Relaxed point defects in GaTaO4 (Pnc2)

Each is one defect in a periodic cell, named by the atoms that it adds and removes. Nearby atoms may have rearranged, and its site needn't be the most stable one. Unless it was free, the lattice is the bulk crystal's, which may come from another functional.

Ir in place of one Ga atom (Ga15IrO64Ta16), loosely relaxed in r2SCAN:
96
Lattice="0 9.2737 -5.5755 0 9.2737 5.5755 9.8709 0 -5.5755" pbc="T T T"
O 8.96 8.156 -9.561
Ta 7.371 9.294 -9.18
Ga 9.86 11.626 -8.341
O 6.561 8.001 -8.055
O 8.25 10.552 -8.059
O 8.243 5.906 -8.048
O 8.995 3.387 -6.817
O 4.083 8.018 -6.827
O 9.001 8.01 -6.809
O 5.815 10.526 -6.824
O 8.99 12.667 -6.812
Ta 7.403 6.951 -6.393
Ta 7.399 11.591 -6.391
Ga 4.945 9.272 -5.593
Ir 0 9.276 -5.454
O 6.552 3.598 -5.265
O 3.318 5.676 -5.265
O 8.248 5.677 -5.265
O 1.714 8.209 -5.274
O 6.564 8.23 -5.268
O 3.319 10.313 -5.265
O 8.248 10.315 -5.27
O 6.555 12.867 -5.27
O 8.24 14.949 -5.269
O 4.06 3.572 -4.037
O 8.997 3.579 -4.025
O 5.811 5.703 -4.037
O 4.086 8.209 -4.019
O 8.997 8.21 -4.031
O 5.815 10.341 -4.04
O 0.912 10.398 -3.989
O 4.061 12.84 -4.04
O 8.994 12.847 -4.03
O 5.81 14.981 -4.041
Ta 2.469 4.636 -3.608
Ta 7.402 4.641 -3.607
Ta 2.498 9.257 -3.606
Ta 7.406 9.272 -3.605
Ta 2.468 13.903 -3.62
Ta 7.405 13.919 -3.62
Ga 4.93 2.331 -2.795
Ga 0.011 6.924 -2.766
Ga 4.94 6.944 -2.795
Ga 4.931 11.589 -2.809
Ga 4.942 16.231 -2.809
O 3.32 1.276 -2.478
O 1.629 3.357 -2.483
O 6.563 3.359 -2.481
O 3.309 5.915 -2.48
O 8.244 5.918 -2.483
O 1.622 7.997 -2.485
O 6.551 7.998 -2.479
O 3.312 10.545 -2.48
O 8.246 10.554 -2.487
O 1.63 12.642 -2.472
O 6.551 12.64 -2.496
O 3.321 15.182 -2.496
O 0.892 1.28 -1.261
O 4.067 3.393 -1.253
O 5.804 5.88 -1.255
O 8.979 7.996 -1.257
O 5.79 10.529 -1.252
O 0.882 5.881 -1.238
O 4.057 8.021 -1.247
O 0.871 10.537 -1.236
O 4.058 12.661 -1.249
O 0.877 15.161 -1.244
O 5.813 15.16 -1.249
Ta 7.38 11.618 -0.853
Ta 2.493 16.205 -0.851
Ta 2.478 2.316 -0.822
Ta 2.473 6.958 -0.816
Ta 7.392 6.961 -0.823
Ta 2.468 11.597 -0.818
Ga 0.001 4.63 -0.006
Ga 4.936 4.638 -0.019
Ga 0.001 9.275 -0.011
Ga 4.926 9.276 -0.019
Ga 0 13.921 -0.007
Ga 4.936 13.911 -0.015
O 1.63 3.599 0.306
O 3.316 5.681 0.306
O 1.623 8.233 0.304
O 6.552 8.235 0.312
O 3.307 10.317 0.307
O 8.156 10.341 0.305
O 1.622 12.871 0.309
O 0.878 5.702 1.543
O 4.057 8.207 1.536
O 0.877 10.34 1.541
O 0.874 14.972 1.548
O 5.782 10.339 1.558
Ta 2.467 9.278 1.969
Ga 0.004 6.954 2.776
Ga -0.001 11.592 2.776
O 1.627 7.995 3.088

Ir in place of one Ga atom (Ga15IrO64Ta16, charge +2, atomic moments summing to 1.9 μB), loosely relaxed in r2SCAN:
96
Lattice="0 9.2737 -5.5755 0 9.2737 5.5755 9.8709 0 -5.5755" pbc="T T T"
Ir 9.87 9.277 -11.038
O 8.995 8.224 -9.601
Ta 7.308 9.316 -9.144
Ga 9.857 11.622 -8.329
O 8.248 5.923 -8.055
O 8.253 10.55 -8.068
O 6.555 7.995 -8.047
O 5.816 10.524 -6.861
O 9.01 3.362 -6.824
O 5.814 5.887 -6.821
O 4.064 8.022 -6.833
O 8.999 8.011 -6.824
O 8.979 12.679 -6.822
Ta 7.404 6.945 -6.379
Ta 7.398 11.604 -6.389
Ga 4.949 9.284 -5.626
Ga 9.865 13.925 -5.59
Ga 4.937 13.912 -5.544
O 6.565 3.599 -5.258
O 3.306 5.676 -5.257
O 8.26 5.67 -5.261
O 1.661 8.226 -5.279
O 6.557 8.236 -5.273
O 3.292 10.296 -5.265
O 8.248 10.319 -5.276
O 6.56 12.875 -5.262
O 8.247 14.981 -5.267
O 5.798 10.346 -4.053
O 4.047 3.574 -4.027
O 9.004 3.565 -4.029
O 5.824 5.701 -4.028
O 4.084 8.184 -4.044
O 8.993 8.21 -4.015
O 0.879 10.327 -4.025
O 4.061 12.836 -4.037
O 8.987 12.863 -4.045
O 5.811 14.986 -4.037
Ta 2.447 4.633 -3.601
Ta 7.424 4.643 -3.602
Ta 2.564 9.234 -3.568
Ta 7.392 9.282 -3.621
Ta 2.467 13.894 -3.611
Ta 7.406 13.928 -3.611
Ga 4.928 2.344 -2.807
Ga 0.015 6.927 -2.753
Ga 4.943 6.93 -2.807
Ga 4.935 11.597 -2.806
Ga 9.847 11.605 -2.842
Ga 4.938 16.225 -2.806
O 3.303 1.274 -2.471
O 1.617 3.324 -2.465
O 6.56 3.37 -2.481
O 3.312 5.904 -2.481
O 8.255 5.95 -2.465
O 1.62 7.998 -2.493
O 6.568 8 -2.473
O 8.252 10.548 -2.489
O 3.318 10.553 -2.471
O 1.625 12.625 -2.479
O 6.56 12.644 -2.483
O 3.312 15.178 -2.482
O 4.054 8.022 -1.284
O 5.807 10.525 -1.258
O 0.863 15.184 -1.251
O 0.854 1.212 -1.165
O 4.082 3.392 -1.224
O 0.893 5.868 -1.247
O 5.791 5.884 -1.225
O 9.015 8.062 -1.167
O 0.873 10.537 -1.248
O 4.058 12.661 -1.244
Ta 7.373 11.633 -0.864
Ta 2.498 16.188 -0.863
Ta 2.526 2.35 -0.827
Ta 2.473 6.944 -0.814
Ta 7.348 6.929 -0.828
Ta 2.468 11.603 -0.803
Ga 4.923 9.263 -0.052
Ga 0.006 4.624 -0.014
Ga 0 9.274 -0.018
Ga 4.936 13.911 -0.004
O 1.623 3.567 0.309
O 3.311 5.673 0.314
O 1.622 8.229 0.299
O 6.579 8.252 0.311
O 3.314 10.311 0.303
O 8.207 10.325 0.298
O 1.61 12.878 0.314
O 0.886 5.687 1.529
O 4.074 8.203 1.524
O 5.786 10.364 1.531
O 0.868 14.985 1.545
O 0.88 10.339 1.56
Ta 2.48 9.267 1.953
Ga 0.024 6.942 2.733
O 1.62 8 3.087

Ir in place of one Ga atom (Ga15IrO64Ta16, charge +4, atomic moments summing to 1.8 μB), loosely relaxed in r2SCAN:
96
Lattice="0 9.2737 -5.5755 0 9.2737 5.5755 9.8709 0 -5.5755" pbc="T T T"
Ir 9.87 9.276 -10.988
O 9.021 8.253 -9.579
Ta 7.261 9.327 -9.119
Ga 9.841 11.642 -8.287
O 8.251 10.542 -8.064
O 8.25 5.928 -8.048
O 6.545 7.99 -8.036
O 5.808 10.528 -6.888
O 9.046 3.322 -6.835
O 5.806 5.888 -6.82
O 4.038 8.032 -6.84
O 8.998 8.003 -6.818
O 8.956 12.701 -6.827
Ta 7.398 6.935 -6.363
Ta 7.388 11.613 -6.387
Ga 4.936 4.637 -5.574
Ga 4.946 9.292 -5.647
Ga 9.854 13.95 -5.604
Ga 4.936 13.91 -5.507
O 6.577 3.598 -5.257
O 3.294 5.677 -5.257
O 8.276 5.656 -5.264
O 6.553 8.245 -5.277
O 3.251 10.282 -5.274
O 8.251 10.328 -5.276
O 6.564 12.893 -5.261
O 8.253 15.04 -5.272
O 8.251 1.073 -5.23
O 1.618 8.204 -5.232
O 4.095 8.177 -4.067
O 5.79 10.358 -4.064
O 8.97 12.897 -4.081
O 4.034 3.574 -4.03
O 9.012 3.557 -4.026
O 5.837 5.702 -4.031
O 8.991 8.205 -4.005
O 0.851 10.297 -4.005
O 4.069 12.824 -4.036
O 5.803 14.998 -4.038
Ta 2.429 4.637 -3.603
Ta 7.442 4.639 -3.604
Ta 7.385 9.297 -3.641
Ta 2.478 13.87 -3.607
Ta 7.394 13.952 -3.607
Ta 2.611 9.223 -3.545
Ga 9.817 11.649 -2.93
Ga 4.933 2.351 -2.841
Ga 4.938 6.925 -2.841
Ga 4.944 11.601 -2.796
Ga 4.928 16.22 -2.796
Ga 0.031 6.907 -2.711
O 3.287 1.268 -2.47
O 1.608 3.296 -2.46
O 6.558 3.374 -2.489
O 3.315 5.901 -2.488
O 8.264 5.979 -2.46
O 1.622 8.007 -2.49
O 6.584 8.006 -2.47
O 8.27 10.542 -2.488
O 3.327 10.558 -2.461
O 1.621 12.619 -2.473
O 6.582 12.651 -2.471
O 3.29 15.171 -2.471
O 0.916 5.848 -1.252
O 4.064 8.019 -1.31
O 5.833 10.516 -1.264
O 0.826 15.225 -1.261
O 4.106 3.405 -1.212
O 5.765 5.869 -1.212
O 0.874 10.544 -1.243
O 4.065 12.659 -1.244
O 0.798 1.124 -1.083
O 9.072 8.153 -1.082
Ta 2.587 2.383 -0.863
Ta 7.283 6.893 -0.863
Ta 7.376 11.638 -0.867
Ta 2.495 16.185 -0.866
Ta 2.485 6.936 -0.812
Ta 2.473 11.612 -0.788
Ga 4.926 9.256 -0.072
Ga 0.017 4.599 -0.028
Ga 0 9.274 -0.027
O 1.618 3.508 0.304
O 3.307 5.655 0.315
O 1.62 8.22 0.299
O 6.62 8.267 0.302
O 3.318 10.303 0.299
O 1.594 12.892 0.311
O 0.902 5.652 1.493
O 4.083 8.192 1.513
O 5.775 10.372 1.509
O 0.86 14.993 1.548
O 0.882 10.344 1.57
Ta 2.487 9.252 1.934
Ga 0.055 6.898 2.644
O 1.601 8.005 3.086

Ir in place of one Ga atom (Ga15IrO64Ta16, charge -2), loosely relaxed in r2SCAN:
96
Lattice="0 9.2737 -5.5755 0 9.2737 5.5755 9.8709 0 -5.5755" pbc="T T T"
Ir 9.87 9.276 -10.841
O 9.039 8.017 -9.468
Ta 7.576 9.323 -9.323
Ga 9.799 11.728 -8.28
O 6.653 8.018 -8.091
O 8.261 5.867 -8.031
O 8.238 10.548 -8.018
O 4.133 8.011 -6.855
O 8.985 3.446 -6.832
O 5.768 10.532 -6.754
O 8.967 12.677 -6.772
O 9.036 8.004 -6.749
Ta 7.397 7.012 -6.443
Ta 7.36 11.56 -6.386
Ga 9.831 4.662 -5.554
Ga 4.898 9.226 -5.53
Ga 9.868 9.276 -5.538
O 6.534 3.704 -5.296
O 8.223 5.732 -5.263
O 3.265 10.298 -5.286
O 8.248 10.318 -5.251
O 6.548 12.878 -5.291
O 8.262 14.924 -5.265
O 7.855 1.383 -5.164
O 2.02 7.899 -5.167
O 6.575 8.24 -5.247
O 4.023 12.808 -4.096
O 5.845 15.023 -4.098
O 4.096 3.522 -4.026
O 8.973 3.663 -3.991
O 5.77 5.757 -4.028
O 9.002 8.233 -3.96
O 5.825 10.372 -4.049
O 8.981 12.821 -4.015
O 4.134 8.316 -3.929
O 0.824 10.536 -3.892
Ta 2.289 9.231 -3.75
Ta 2.531 4.599 -3.622
Ta 7.335 4.681 -3.62
Ta 7.392 9.286 -3.595
Ta 2.458 13.904 -3.639
Ta 7.406 13.924 -3.635
Ga 4.945 2.26 -2.793
Ga 4.921 7.019 -2.794
Ga 4.842 11.535 -2.842
Ga 5.024 16.294 -2.841
Ga 0.066 6.826 -2.707
Ga 9.864 11.6 -2.745
O 6.441 12.684 -2.574
O 3.425 15.145 -2.576
O 1.636 3.339 -2.484
O 6.564 3.348 -2.491
O 3.303 5.931 -2.493
O 8.23 5.941 -2.481
O 3.214 10.538 -2.517
O 8.233 10.566 -2.464
O 1.606 12.688 -2.456
O 3.283 1.258 -2.448
O 1.628 8.004 -2.445
O 6.582 8.021 -2.448
O 4.056 3.399 -1.275
O 5.809 5.878 -1.276
O 5.736 10.539 -1.278
O 4.046 12.646 -1.278
O 0.879 15.109 -1.256
O 5.823 15.18 -1.28
O 0.898 5.877 -1.198
O 4.097 8.02 -1.178
O 0.829 10.55 -1.173
O 0.843 1.308 -1.136
O 9.019 7.974 -1.137
Ta 2.469 11.541 -0.87
Ta 7.309 11.705 -0.946
Ta 2.557 16.121 -0.946
Ta 2.454 2.341 -0.817
Ta 7.41 6.939 -0.814
Ta 2.505 6.994 -0.814
Ga 4.935 13.914 -0.085
Ga 4.933 4.639 -0.038
Ga 4.967 9.325 0.046
Ga 0.034 13.893 0.024
O 1.603 3.63 0.308
O 3.318 5.676 0.282
O 1.617 8.235 0.322
O 6.601 8.258 0.29
O 3.29 10.313 0.327
O 1.642 12.822 0.31
O 3.332 14.847 0.277
O 4.041 8.184 1.528
O 0.884 5.734 1.559
O 5.733 10.238 1.646
O 0.863 10.32 1.616
O 0.894 14.892 1.582
Ta 2.472 9.268 1.977
Ga -0.001 6.953 2.83
O 1.633 7.985 3.109

Ir in place of one Ga atom (Ga15IrO64Ta16, charge -1, atomic moments summing to 0.9 μB), loosely relaxed in r2SCAN:
96
Lattice="0 9.2737 -5.5755 0 9.2737 5.5755 9.8709 0 -5.5755" pbc="T T T"
Ir 9.869 9.276 -10.979
O 8.991 8.093 -9.506
Ta 7.452 9.291 -9.223
Ga 9.832 11.674 -8.305
O 6.583 8.017 -8.058
O 8.245 5.895 -8.031
O 8.242 10.545 -8.034
O 9.001 3.42 -6.82
O 4.089 8.024 -6.825
O 9.009 8.011 -6.778
O 5.79 10.535 -6.784
O 8.983 12.665 -6.797
Ta 7.398 6.976 -6.401
Ta 7.379 11.578 -6.383
Ga 9.858 4.643 -5.565
Ga 4.918 9.258 -5.556
Ga 9.868 9.276 -5.562
O 6.544 3.634 -5.271
O 8.236 5.699 -5.26
O 6.562 8.237 -5.253
O 3.291 10.316 -5.264
O 8.243 10.317 -5.256
O 6.551 12.872 -5.269
O 8.244 14.94 -5.262
O 8.064 1.17 -5.214
O 1.802 8.111 -5.214
O 4.049 12.83 -4.054
O 5.818 14.999 -4.054
O 4.074 3.553 -4.031
O 8.988 3.609 -4.011
O 5.791 5.727 -4.03
O 8.997 8.216 -4.007
O 4.102 8.26 -3.969
O 5.817 10.352 -4.034
O 8.989 12.84 -4.023
O 0.875 10.463 -3.935
Ta 2.498 4.634 -3.617
Ta 7.368 4.648 -3.618
Ta 2.415 9.263 -3.649
Ta 7.402 9.274 -3.595
Ta 2.464 13.902 -3.616
Ta 7.402 13.927 -3.616
Ga 4.936 2.304 -2.795
Ga 9.863 6.948 -2.776
Ga 4.929 6.977 -2.793
Ga 4.902 11.568 -2.807
Ga 4.964 16.259 -2.807
Ga 0.035 6.88 -2.729
O 3.312 1.273 -2.465
O 6.563 3.349 -2.479
O 1.638 3.364 -2.483
O 3.304 5.93 -2.477
O 8.228 5.916 -2.482
O 1.626 8.008 -2.459
O 6.554 8.008 -2.464
O 3.284 10.535 -2.482
O 8.246 10.56 -2.479
O 1.622 12.657 -2.457
O 6.508 12.659 -2.516
O 3.359 15.169 -2.514
O 4.065 3.404 -1.261
O 5.8 5.876 -1.26
O 5.777 10.529 -1.25
O 4.055 12.654 -1.256
O 5.81 15.172 -1.255
O 0.888 1.294 -1.242
O 0.884 5.888 -1.221
O 4.076 8.019 -1.206
O 8.978 7.986 -1.238
O 0.857 10.54 -1.205
O 0.865 15.133 -1.246
Ta 7.372 11.641 -0.884
Ta 2.494 16.188 -0.883
Ta 2.468 2.332 -0.822
Ta 7.397 6.948 -0.822
Ta 2.488 6.976 -0.806
Ta 2.467 11.578 -0.827
Ga 4.933 4.639 -0.021
Ga 4.949 9.297 0.021
Ga 0.009 13.91 0.01
Ga 4.932 13.912 -0.036
O 1.622 3.614 0.313
O 3.314 5.681 0.308
O 1.62 8.236 0.319
O 6.574 8.238 0.313
O 3.302 10.316 0.323
O 1.628 12.854 0.315
O 3.32 14.919 0.304
O 4.048 8.202 1.543
O 0.877 5.714 1.552
O 0.869 10.339 1.566
O 5.764 10.293 1.606
O 0.878 14.945 1.564
Ta 2.463 9.281 1.981
Ga 0.003 11.606 2.798
O 1.621 7.993 3.096

Ir in place of one Ga atom (Ga15IrO64Ta16, charge +1, atomic moments summing to 0.9 μB), loosely relaxed in r2SCAN:
96
Lattice="0 9.2737 -5.5755 0 9.2737 5.5755 9.8709 0 -5.5755" pbc="T T T"
O 8.988 8.21 -9.594
Ta 7.325 9.318 -9.162
Ga 9.857 11.618 -8.339
O 8.248 5.922 -8.057
O 6.559 7.997 -8.055
O 8.248 10.551 -8.062
O 8.999 3.379 -6.82
O 5.817 5.885 -6.823
O 4.08 8.018 -6.83
O 9 8.014 -6.821
O 5.817 10.527 -6.843
O 8.986 12.672 -6.818
Ta 7.406 6.948 -6.389
Ta 7.4 11.6 -6.387
Ga 4.951 9.278 -5.613
Ga 4.936 13.911 -5.567
Ga 9.869 13.922 -5.585
Ir 0 9.275 -5.466
O 6.557 3.598 -5.26
O 3.314 5.676 -5.26
O 8.254 5.675 -5.263
O 1.709 8.215 -5.268
O 6.564 8.234 -5.273
O 3.313 10.309 -5.262
O 8.249 10.317 -5.273
O 6.559 12.875 -5.266
O 8.248 14.974 -5.266
O 4.053 3.574 -4.03
O 9.002 3.573 -4.025
O 5.818 5.702 -4.031
O 4.095 8.194 -4.028
O 8.995 8.21 -4.022
O 0.884 10.341 -4.019
O 5.807 10.345 -4.048
O 4.061 12.84 -4.038
O 8.989 12.856 -4.038
O 5.811 14.983 -4.039
Ta 2.457 4.634 -3.604
Ta 7.414 4.643 -3.604
Ta 2.546 9.232 -3.588
Ta 7.399 9.277 -3.614
Ta 2.468 13.9 -3.612
Ta 7.404 13.923 -3.612
Ga 4.925 2.344 -2.795
Ga 0.014 6.931 -2.764
Ga 4.946 6.931 -2.795
Ga 4.932 11.594 -2.808
Ga 9.858 11.598 -2.813
Ga 4.94 16.228 -2.808
O 3.312 1.274 -2.475
O 1.623 3.339 -2.473
O 6.561 3.367 -2.479
O 3.311 5.908 -2.479
O 8.25 5.936 -2.472
O 1.624 7.998 -2.487
O 6.56 8 -2.475
O 3.313 10.55 -2.48
O 8.243 10.555 -2.488
O 1.624 12.626 -2.481
O 6.552 12.644 -2.488
O 3.32 15.178 -2.487
O 4.055 8.019 -1.267
O 5.793 10.529 -1.255
O 0.871 1.236 -1.226
O 4.07 3.389 -1.236
O 0.886 5.876 -1.243
O 5.802 5.885 -1.237
O 9.002 8.039 -1.224
O 0.871 10.534 -1.246
O 4.054 12.662 -1.247
O 0.874 15.168 -1.247
Ta 7.377 11.623 -0.854
Ta 2.496 16.2 -0.853
Ta 2.5 2.328 -0.822
Ta 2.471 6.949 -0.812
Ta 7.372 6.949 -0.822
Ta 2.466 11.6 -0.813
Ga 0.003 4.627 -0.01
Ga 0 9.274 -0.014
Ga 4.921 9.269 -0.039
Ga 4.936 13.911 -0.011
O 1.622 3.574 0.31
O 3.312 5.673 0.31
O 1.621 8.231 0.301
O 6.558 8.239 0.315
O 3.307 10.314 0.303
O 8.16 10.335 0.31
O 1.616 12.873 0.312
O 0.883 5.693 1.536
O 4.064 8.204 1.528
O 5.775 10.355 1.547
O 0.87 14.978 1.548
O 0.877 10.339 1.553
Ta 2.472 9.272 1.961
Ga 0.015 6.949 2.762
O 1.629 7.993 3.087

Ir in place of one Ga atom (Ga15IrO64Ta16, charge +3, atomic moments summing to 2.8 μB), loosely relaxed in r2SCAN:
96
Lattice="0 9.2737 -5.5755 0 9.2737 5.5755 9.8709 0 -5.5755" pbc="T T T"
O 9.001 8.236 -9.593
Ta 7.294 9.308 -9.127
Ga 9.851 11.625 -8.31
O 8.248 5.924 -8.051
O 8.249 10.546 -8.065
O 6.545 7.992 -8.036
O 5.809 10.527 -6.871
O 9.033 3.335 -6.827
O 5.807 5.889 -6.817
O 4.046 8.028 -6.833
O 8.995 8.007 -6.821
O 8.968 12.689 -6.826
Ta 7.401 6.941 -6.369
Ta 7.392 11.608 -6.391
Ga 4.935 4.637 -5.571
Ga 4.944 9.29 -5.633
Ga 9.861 13.934 -5.598
Ir 0 9.276 -5.451
Ga 4.935 13.91 -5.523
O 6.574 3.599 -5.256
O 3.297 5.676 -5.256
O 8.267 5.663 -5.262
O 1.614 8.211 -5.251
O 6.55 8.241 -5.274
O 3.268 10.285 -5.275
O 8.248 10.324 -5.277
O 6.56 12.881 -5.26
O 8.249 15.002 -5.273
O 8.256 1.066 -5.249
O 4.076 8.184 -4.057
O 5.791 10.352 -4.054
O 8.979 12.876 -4.062
O 4.04 3.573 -4.026
O 9.01 3.563 -4.026
O 5.831 5.704 -4.026
O 8.991 8.21 -4.017
O 0.873 10.317 -4.019
O 4.064 12.83 -4.035
O 5.809 14.992 -4.037
Ta 2.435 4.634 -3.598
Ta 7.436 4.642 -3.599
Ta 2.576 9.242 -3.553
Ta 7.388 9.289 -3.634
Ta 2.47 13.883 -3.611
Ta 7.403 13.939 -3.611
Ga 9.833 11.617 -2.891
Ga 4.932 2.341 -2.825
Ga 4.938 6.936 -2.827
Ga 4.941 11.601 -2.798
Ga 4.931 16.22 -2.799
Ga 0.021 6.924 -2.734
O 3.291 1.271 -2.47
O 1.61 3.306 -2.462
O 6.557 3.374 -2.485
O 3.316 5.901 -2.485
O 8.262 5.969 -2.461
O 1.624 8.002 -2.49
O 6.582 8.003 -2.47
O 8.255 10.546 -2.488
O 3.326 10.556 -2.461
O 1.624 12.624 -2.475
O 6.573 12.65 -2.471
O 3.299 15.172 -2.471
O 0.904 5.859 -1.252
O 4.064 8.019 -1.294
O 5.826 10.52 -1.257
O 0.838 15.212 -1.254
O 4.091 3.396 -1.217
O 5.78 5.877 -1.217
O 0.877 10.54 -1.247
O 4.064 12.659 -1.241
O 0.825 1.155 -1.149
O 9.045 8.123 -1.145
Ta 7.374 11.639 -0.866
Ta 2.497 16.184 -0.865
Ta 2.556 2.371 -0.841
Ta 2.481 6.94 -0.815
Ta 7.313 6.904 -0.841
Ta 2.47 11.607 -0.793
Ga 4.929 9.258 -0.057
Ga 0.011 4.615 -0.023
Ga 0.001 9.274 -0.025
O 1.622 3.546 0.303
O 3.311 5.667 0.316
O 1.623 8.224 0.297
O 6.604 8.263 0.302
O 3.321 10.307 0.301
O 1.603 12.886 0.313
O 0.894 5.673 1.512
O 4.081 8.197 1.522
O 5.794 10.365 1.52
O 0.862 14.988 1.548
O 0.882 10.339 1.556
Ta 2.484 9.26 1.941
Ga 0.04 6.928 2.681
O 1.616 8.002 3.086
